Relaxed structures: Pbcn CaNb2O6(010) on F-43m ZnS(110)

1 cell of CaNb2O6(010) on 4 of ZnS(110), with [001] along [001]; the film is strained by +3.1% and +1.4% in the plane and −1.8% along its normal. The learned potential PET-MAD placed the film on the substrate, for up to three pairs of terminations. DFT then relaxed up to 6 Å on each side of the interface, with the rest of the substrate held and the rest of the film rigid, and the same atoms of each slab alone.

The interface (14 Ca, 28 Nb, 84 O, 40 S and 40 Zn atoms), relaxed in r2SCAN+rVV10:
206
Lattice="0 5.3705 0 -15.19 0 0 0 0 51.84" pbc="T T F"
S -11.394 4.121 6.777
S -7.597 4.121 6.777
S -3.799 4.121 6.777
S -0.002 4.121 6.777
Zn -13.294 3.067 7.342
Zn -9.497 3.067 7.342
Zn -5.699 3.067 7.342
Zn -1.902 3.067 7.342
Zn -15.188 5.366 8.717
Zn -11.391 5.366 8.717
Zn -7.593 5.366 8.717
Zn -3.796 5.366 8.717
S -13.29 1.343 8.819
S -9.493 1.343 8.819
S -5.695 1.343 8.819
S -1.898 1.343 8.819
Zn -13.29 2.696 10.725
Zn -9.493 2.696 10.725
Zn -5.695 2.696 10.725
Zn -1.898 2.696 10.725
S -11.391 4.047 10.676
S -7.594 4.047 10.676
S -3.796 4.047 10.676
S 0.001 4.047 10.676
Zn -11.393 0 12.596
Zn -7.595 0 12.596
Zn -3.798 0 12.596
Zn 0 0 12.596
S -13.291 1.343 12.596
S -9.494 1.343 12.596
S -5.696 1.343 12.596
S -1.899 1.343 12.596
Zn -13.291 2.685 14.494
Zn -9.494 2.685 14.494
Zn -5.696 2.685 14.494
Zn -1.899 2.685 14.494
S -11.393 4.028 14.494
S -7.595 4.028 14.494
S -3.798 4.028 14.494
S 0 4.028 14.494
Zn -11.393 0 16.393
Zn -7.595 0 16.393
Zn -3.798 0 16.393
Zn 0 0 16.393
S -13.291 1.343 16.393
S -9.494 1.343 16.393
S -5.696 1.343 16.393
S -1.899 1.343 16.393
Zn -13.291 2.685 18.292
Zn -9.494 2.685 18.292
Zn -5.696 2.685 18.292
Zn -1.899 2.685 18.292
S -11.393 4.028 18.292
S -7.595 4.028 18.292
S -3.798 4.028 18.292
S 0 4.028 18.292
S -1.894 1.318 20.148
Zn -15.181 0.012 20.172
Zn -11.39 0.024 20.198
Zn -3.801 0.009 20.167
S -5.713 1.312 20.164
S -13.288 1.37 20.195
S -9.485 1.367 20.226
Zn -7.599 5.338 20.221
S -3.776 3.923 21.961
Zn -5.606 2.542 22.123
Zn -1.9 2.604 22.065
Zn -13.34 2.778 22.058
Zn -9.506 2.795 22.095
S -7.514 3.975 22.144
S -0.071 4.05 22.058
S -11.416 4.117 22.163
Zn -7.508 0.171 23.819
Zn -0.02 0.009 23.948
Zn -11.523 0.29 23.909
S -5.463 1.223 24.002
S -2.017 1.286 23.958
S -9.454 1.445 23.963
S -13.459 1.52 23.957
Zn -3.751 4.991 23.955
O -3.974 3.621 25.431
O -15.152 4.22 25.549
O -7.561 0.302 25.853
O -11.794 5.329 25.865
Nb -3.309 2.016 26.138
O -9.534 3.6 26.164
O -2.278 0.174 26.429
Nb -8.393 1.865 26.387
Ca -13.28 1.725 26.737
Ca -5.73 4.653 26.848
Nb -0.926 4.499 27.057
Nb -10.689 4.641 27.139
O -4.608 1.343 27.201
O -7.096 2.745 27.282
O -1.984 2.759 27.273
O -9.678 1.066 27.507
O -14.937 0.563 27.745
O -11.862 3.22 27.745
O -14.923 3.207 28.41
O -11.937 0.616 28.543
O -4.433 3.857 28.646
O -7.14 0.089 28.686
O -9.727 3.912 28.977
O -1.857 5.305 29.034
Nb -0.68 1.718 29.163
Nb -10.963 2.097 29.238
Ca -5.775 1.973 29.257
Ca -13.458 4.603 29.677
Nb -3.264 4.356 29.924
Nb -8.318 4.9 29.918
O -2.12 2.608 30.126
O -9.515 1.254 30.197
O -14.732 1.151 30.413
O -12.095 2.763 30.444
O -4.279 0.533 30.527
O -7.338 3.354 30.522
O -7.345 0.692 31.341
O -4.288 3.183 31.343
O -12.06 0.095 31.47
O -14.762 3.779 31.47
O -9.502 3.993 31.755
O -2.129 5.253 31.757
Nb -3.299 1.655 31.991
Nb -8.335 2.218 31.99
Ca -13.409 1.94 32.222
Ca -5.814 4.626 32.501
Nb -0.727 4.321 32.719
Nb -10.905 4.922 32.717
O -9.745 1.312 32.957
O -1.885 2.557 32.956
O -4.466 1.109 33.231
O -7.17 2.767 33.231
O -14.917 0.474 33.38
O -11.905 3.403 33.382
O -11.903 0.716 34.148
O -14.922 3.162 34.152
O -7.171 0.082 34.299
O -4.463 3.794 34.3
O -9.744 3.998 34.572
O -1.886 5.245 34.572
Nb -0.729 1.636 34.809
Nb -10.902 2.237 34.811
Ca -5.816 1.942 35.029
Ca -13.409 4.626 35.304
Nb -3.295 4.34 35.54
Nb -8.335 4.903 35.539
O -9.502 1.305 35.773
O -2.131 2.569 35.772
O -14.765 1.094 36.059
O -12.058 2.778 36.06
O -4.287 0.497 36.19
O -7.343 3.378 36.189
O -7.345 0.692 36.975
O -4.288 3.183 36.977
O -12.06 0.095 37.104
O -14.762 3.779 37.104
O -9.502 3.993 37.389
O -2.129 5.253 37.391
Nb -3.299 1.655 37.625
Nb -8.335 2.218 37.624
Ca -13.409 1.94 37.856
Ca -5.814 4.626 38.135
Nb -0.727 4.321 38.353
Nb -10.905 4.922 38.351
O -9.745 1.312 38.591
O -1.885 2.557 38.59
O -4.466 1.109 38.865
O -7.17 2.767 38.865
O -14.917 0.474 39.014
O -11.905 3.403 39.016
O -11.896 0.731 39.792
O -14.926 3.146 39.794
O -7.146 0.1 39.902
O -4.484 3.772 39.898
O -9.706 3.978 40.161
O -1.922 5.267 40.165
Nb -10.879 2.229 40.449
Nb -0.749 1.645 40.451
Ca -5.816 1.938 40.637
Ca -13.41 4.623 40.992
Nb -3.343 4.373 41.132
Nb -8.287 4.868 41.134
O -9.519 1.242 41.406
O -2.11 2.636 41.406
O -14.81 1.052 41.721
O -12.006 2.825 41.721
O -4.361 0.487 41.792
O -7.272 3.384 41.795
O -7.347 0.668 42.623
O -4.289 3.199 42.616
O -12.16 0.189 42.779
O -14.657 3.686 42.786
O -2.151 0.019 42.876
O -9.481 3.856 42.873
Nb -3.3 1.651 43.291
Ca -13.403 1.943 43.346
Nb -8.343 2.213 43.291
Ca -5.82 4.616 43.6
Nb -0.91 4.233 43.784
Nb -10.731 4.998 43.783
O -9.656 1.193 44.277
O -1.986 2.671 44.278
O -4.411 0.94 44.462
O -7.238 2.928 44.465
O -11.446 4.054 45.054
O -0.211 5.165 45.072

The strained slab of Pbcn CaNb2O6(010) alone (14 Ca, 28 Nb and 84 O atoms), relaxed in r2SCAN+rVV10:
126
Lattice="0 5.3705 0 -15.19 0 0 0 0 33.6" pbc="T T F"
O -8.047 1.677 6.82
O -4.113 2.802 7.382
O -12.105 0.344 7.626
O -14.948 3.717 7.624
O -2.163 0.137 7.847
O -9.637 4.052 7.838
Nb -8.588 2.46 8.255
Nb -3.244 1.674 8.435
Ca -13.465 2.062 8.493
Ca -5.574 4.361 8.634
Nb -0.832 4.453 8.807
Nb -10.985 5.019 8.797
O -9.809 1.276 9.18
O -7.055 2.833 9.219
O -1.92 2.769 9.267
O -14.987 0.608 9.441
O -4.581 0.9 9.388
O -11.942 3.452 9.505
O -11.988 0.77 10.307
O -14.896 3.255 10.294
O -7.22 0.071 10.371
O -4.36 3.622 10.406
O -9.711 3.925 10.675
O -1.938 5.37 10.698
Nb -0.678 1.748 10.963
Nb -10.925 2.243 10.961
Ca -5.894 1.887 11.098
Ca -13.388 4.639 11.452
Nb -8.354 4.907 11.643
Nb -3.275 4.341 11.668
O -9.527 1.287 11.913
O -2.089 2.627 11.966
O -14.722 1.112 12.173
O -12.062 2.818 12.213
O -4.296 0.472 12.306
O -7.351 3.379 12.296
O -7.343 0.698 13.096
O -4.286 3.189 13.097
O -12.059 0.1 13.225
O -14.76 3.785 13.225
O -9.5 3.998 13.51
O -2.127 5.258 13.511
Nb -3.297 1.661 13.745
Nb -8.333 2.224 13.745
Ca -13.407 1.946 13.977
Ca -5.812 4.632 14.255
Nb -0.725 4.327 14.474
Nb -10.903 4.928 14.472
O -9.743 1.317 14.711
O -1.883 2.562 14.71
O -4.464 1.115 14.986
O -7.168 2.773 14.986
O -14.915 0.48 15.134
O -11.903 3.408 15.137
O -11.901 0.722 15.903
O -14.92 3.168 15.907
O -7.169 0.088 16.053
O -4.461 3.799 16.055
O -9.742 4.003 16.326
O -1.885 5.251 16.327
Nb -0.728 1.641 16.564
Nb -10.9 2.243 16.566
Ca -5.814 1.948 16.784
Ca -13.407 4.632 17.059
Nb -3.293 4.346 17.295
Nb -8.333 4.909 17.294
O -9.501 1.311 17.528
O -2.129 2.575 17.527
O -14.763 1.099 17.814
O -12.056 2.784 17.815
O -4.285 0.503 17.944
O -7.341 3.384 17.944
O -7.343 0.698 18.73
O -4.286 3.189 18.731
O -12.059 0.1 18.859
O -14.76 3.785 18.859
O -9.5 3.998 19.144
O -2.127 5.258 19.145
Nb -3.297 1.661 19.38
Nb -8.333 2.224 19.379
Ca -13.407 1.946 19.611
Ca -5.812 4.632 19.89
Nb -0.725 4.327 20.108
Nb -10.903 4.928 20.106
O -9.743 1.317 20.345
O -1.883 2.562 20.345
O -4.464 1.115 20.62
O -7.168 2.773 20.62
O -14.915 0.48 20.768
O -11.903 3.408 20.771
O -11.895 0.737 21.547
O -14.924 3.152 21.549
O -7.144 0.106 21.657
O -4.482 3.777 21.652
O -9.704 3.983 21.916
O -1.92 5.273 21.92
Nb -0.747 1.65 22.206
Nb -10.877 2.235 22.204
Ca -5.814 1.943 22.392
Ca -13.408 4.629 22.747
Nb -3.341 4.379 22.887
Nb -8.286 4.873 22.889
O -9.517 1.248 23.16
O -2.108 2.641 23.161
O -4.359 0.492 23.547
O -14.808 1.057 23.476
O -12.004 2.831 23.476
O -7.27 3.39 23.55
O -7.345 0.674 24.377
O -4.287 3.204 24.37
O -12.159 0.195 24.534
O -14.655 3.692 24.541
O -2.149 0.024 24.631
O -9.48 3.861 24.628
Nb -3.298 1.657 25.046
Nb -8.341 2.219 25.046
Ca -13.401 1.949 25.1
Ca -5.818 4.621 25.355
Nb -0.908 4.238 25.539
Nb -10.729 5.004 25.538
O -9.654 1.198 26.032
O -1.984 2.676 26.033
O -4.409 0.945 26.216
O -7.236 2.934 26.22
O -11.444 4.059 26.809
O -0.21 5.171 26.827
